Relaxed surfaces of Ca2GdO3 (P-3m1)

Miller indices refer to the conventional cell with roughly a = 3.4 Å, c = 8.4 Å. A slab's termination, or an adsorbate's site, needn't be the most stable one. Unless it was free, the lattice is the bulk crystal's, which may come from another functional.

A (10-13) slab (48 Ca, 24 Gd and 72 O atoms, net moment 1 μB), relaxed in r2SCAN with the first 64 atoms held:
144
Lattice="6.7844 0 0 0 24.3595 0 0 0 29.269" pbc="T T F"
O 0 2.924 12.066
O 3.392 2.924 12.066
O 1.696 15.103 12.066
O 5.088 15.103 12.066
Ca 1.696 4.581 12.381
Ca 5.088 4.581 12.381
Ca 0 16.761 12.381
Ca 3.392 16.761 12.381
O 3.384 6.251 12.707
O 6.776 6.251 12.707
O 1.704 18.431 12.707
O 5.096 18.431 12.707
Gd 1.684 7.958 13.082
Gd 5.076 7.958 13.082
Gd 0.012 20.138 13.082
Gd 3.404 20.138 13.082
O 3.384 9.665 13.456
O 6.776 9.665 13.456
O 1.704 21.845 13.456
O 5.096 21.845 13.456
Ca 1.696 11.335 13.782
Ca 5.088 11.335 13.782
Ca 0 23.515 13.782
Ca 3.392 23.515 13.782
O 1.696 0.813 14.097
O 5.088 0.813 14.097
O 0 12.993 14.097
O 3.392 12.993 14.097
Ca 0 2.47 14.412
Ca 3.392 2.47 14.412
Ca 1.696 14.65 14.412
Ca 5.088 14.65 14.412
O 1.704 4.14 14.738
O 5.096 4.14 14.738
O 3.384 16.32 14.738
O 6.776 16.32 14.738
Gd 0.012 5.847 15.112
Gd 3.404 5.847 15.112
Gd 1.684 18.027 15.112
Gd 5.076 18.027 15.112
O 1.704 7.554 15.487
O 5.096 7.554 15.487
O 3.384 19.734 15.487
O 6.776 19.734 15.487
Ca 0 9.225 15.813
Ca 3.392 9.225 15.813
Ca 1.696 21.404 15.813
Ca 5.088 21.404 15.813
O 1.696 10.882 16.128
O 5.088 10.882 16.128
O 0 23.062 16.128
O 3.392 23.062 16.128
Ca 1.696 0.36 16.442
Ca 5.088 0.36 16.442
Ca 0 12.539 16.442
Ca 3.392 12.539 16.442
O 3.384 2.03 16.768
O 6.776 2.03 16.768
O 1.704 14.209 16.768
O 5.096 14.209 16.768
Gd 1.684 3.737 17.143
Gd 5.076 3.737 17.143
Gd 0.012 15.916 17.143
Gd 3.404 15.916 17.143
Ca 3.373 18.055 7.623
Ca 6.765 18.055 7.624
O 1.678 19.557 8.071
O 5.07 19.557 8.071
Ca 3.378 21.207 8.292
Ca 6.77 21.206 8.293
Gd 3.385 0.158 8.912
Gd 6.778 0.159 8.91
O 1.688 22.865 8.879
O 5.081 22.865 8.879
O 1.692 1.655 9.468
O 5.084 1.655 9.468
Ca 0.001 3.468 9.696
Ca 3.393 3.468 9.696
Ca 1.684 15.674 9.665
Ca 5.076 15.674 9.665
O 3.387 17.297 9.94
O 6.78 17.297 9.939
O 1.698 5.023 10.097
O 5.09 5.023 10.098
Ca 0.005 6.713 10.381
Ca 3.398 6.713 10.382
Ca 1.688 18.981 10.364
Ca 5.08 18.981 10.364
O 3.375 20.641 10.627
O 6.767 20.641 10.627
O 1.719 8.411 10.673
O 5.112 8.41 10.671
Gd 0.017 10.01 11.145
Gd 3.41 10.009 11.146
Gd 1.681 22.264 11.123
Gd 5.074 22.263 11.123
O 3.392 23.986 11.357
O 6.783 23.986 11.359
O 1.694 11.645 11.51
O 5.087 11.645 11.509
Ca 3.391 13.354 11.718
Ca 6.783 13.355 11.718
Ca 1.695 1.294 11.767
Ca 5.087 1.294 11.765
O 3.387 5.427 17.399
O 6.776 5.427 17.399
O 1.714 17.531 17.589
O 5.106 17.531 17.588
Ca 1.696 7.107 17.815
Ca 5.088 7.109 17.815
Ca 0.006 19.215 17.833
Ca 3.397 19.215 17.833
O 0.001 8.781 18.105
O 3.393 8.781 18.105
O 1.699 20.869 18.185
O 5.092 20.876 18.187
Ca 1.697 10.362 18.489
Ca 5.089 10.363 18.488
Ca 0.027 22.513 18.488
Ca 3.368 22.513 18.488
O 0.004 12.183 18.739
O 3.398 12.183 18.739
O 1.695 24.231 18.758
O 5.087 24.149 18.969
O 1.691 2.917 19.178
O 5.083 2.855 19.152
Gd 0.021 1.538 19.396
Gd 3.361 1.538 19.396
Gd 1.704 13.658 19.366
Gd 5.096 13.662 19.363
O 0.011 15.319 19.369
O 3.399 15.319 19.368
Ca 1.706 17.053 19.947
Ca 5.098 17.052 19.949
O 0.007 18.67 20.123
O 3.403 18.67 20.123
Ca 1.701 20.268 20.521
Ca 5.094 20.271 20.492
O 0.011 21.959 20.761
O 3.387 21.959 20.762
O 0.033 0.493 21.341
O 3.357 0.493 21.342
Gd 5.087 23.531 21.314
Gd 1.695 23.456 21.576
